Relaxed structures from a DFT study of the gas-phase reaction Ru(EtCp)(dmpd) + Si(OH)(NH2)3 → Ru(OSi(NH2)3)(dmpd) + EtCpH; second reactant: a molecular model of a silanol on nitride, surface modeled: silicon nitride, EtCpH: 1-ethylcyclopentadiene, dmpd: 2,4-dimethylpentadienyl

They can include metastable forms and fragments. Learned potentials proposed many of the starting structures.

A free molecule (7 C, 17 H, 3 N, 1 O, 1 Ru and 1 Si atoms, singlet), relaxed in ωB97X-D3(BJ):
30
pbc="F F F"
Ru 0.286 -0.203 -0.169
C 1.402 -1.082 1.35
H 2.257 -1.659 0.99
H 1.657 -0.462 2.22
C 0.079 -1.643 1.392
C -0.801 -1.47 2.609
H -0.537 -0.547 3.148
H -0.66 -2.31 3.309
H -1.869 -1.421 2.342
C -0.514 -2.148 0.204
H -1.582 -2.381 0.267
C 0.026 -2.044 -1.133
C 1.35 -1.594 -1.371
H 1.568 -1.29 -2.401
H 2.21 -1.993 -0.833
C -0.954 -2.186 -2.278
H -1.981 -1.929 -1.974
H -0.663 -1.528 -3.11
H -0.955 -3.223 -2.652
N -1.204 3.429 -1.13
H -1.7 3.115 -1.947
H -1.467 4.35 -0.824
Si 0.107 2.546 -0.5
N -0.332 1.573 0.954
H -1.322 1.568 1.169
H 0.175 1.765 1.809
N 1.268 3.684 0.058
H 2.092 3.339 0.53
H 1.529 4.421 -0.581
O 0.537 1.323 -1.448

The reactants' complex (14 C, 27 H, 3 N, 1 O, 1 Ru and 1 Si atoms, singlet), relaxed in ωB97X-D3(BJ):
47
pbc="F F F"
Ru -0.291 -0.447 -0.248
C -0.503 1.503 0.628
H -0.656 2.348 -0.054
H 0.223 1.711 1.415
C -1.679 0.723 0.875
C -3.026 1.163 0.346
H -3.539 1.795 1.091
H -3.678 0.307 0.114
H -2.9 1.764 -0.567
C -1.592 -0.573 1.479
H -2.526 -1.141 1.541
C -0.385 -1.31 1.711
C 0.896 -0.694 1.541
H 1.74 -1.393 1.518
H 1.135 0.252 2.029
C -0.494 -2.791 1.995
H -0.465 -2.97 3.083
H 0.357 -3.327 1.55
H -1.424 -3.226 1.6
C -2.954 -3.084 -1.163
H -2.277 -3.947 -1.265
H -3.98 -3.447 -1.334
H -2.883 -2.722 -0.127
C -2.598 -1.974 -2.147
H -3.309 -1.138 -2.045
H -2.714 -2.347 -3.18
C -1.201 -1.428 -2.003
C -0.799 -0.091 -2.329
H -1.465 0.704 -2.665
C 0.625 0.01 -2.179
H 1.24 0.891 -2.354
C 1.101 -1.261 -1.746
H 2.139 -1.501 -1.52
C -0.017 -2.147 -1.633
H 0.032 -3.192 -1.328
N 2.81 2.379 2.168
H 2.822 3.184 2.777
H 3.183 1.568 2.637
Si 3.148 2.596 0.489
N 4.722 2.995 -0.061
H 5.37 2.26 -0.295
H 5.189 3.828 0.257
N 2.167 3.938 0.075
H 2.283 4.385 -0.82
H 1.22 3.999 0.412
O 2.905 1.134 -0.222
H 2.046 0.713 -0.047
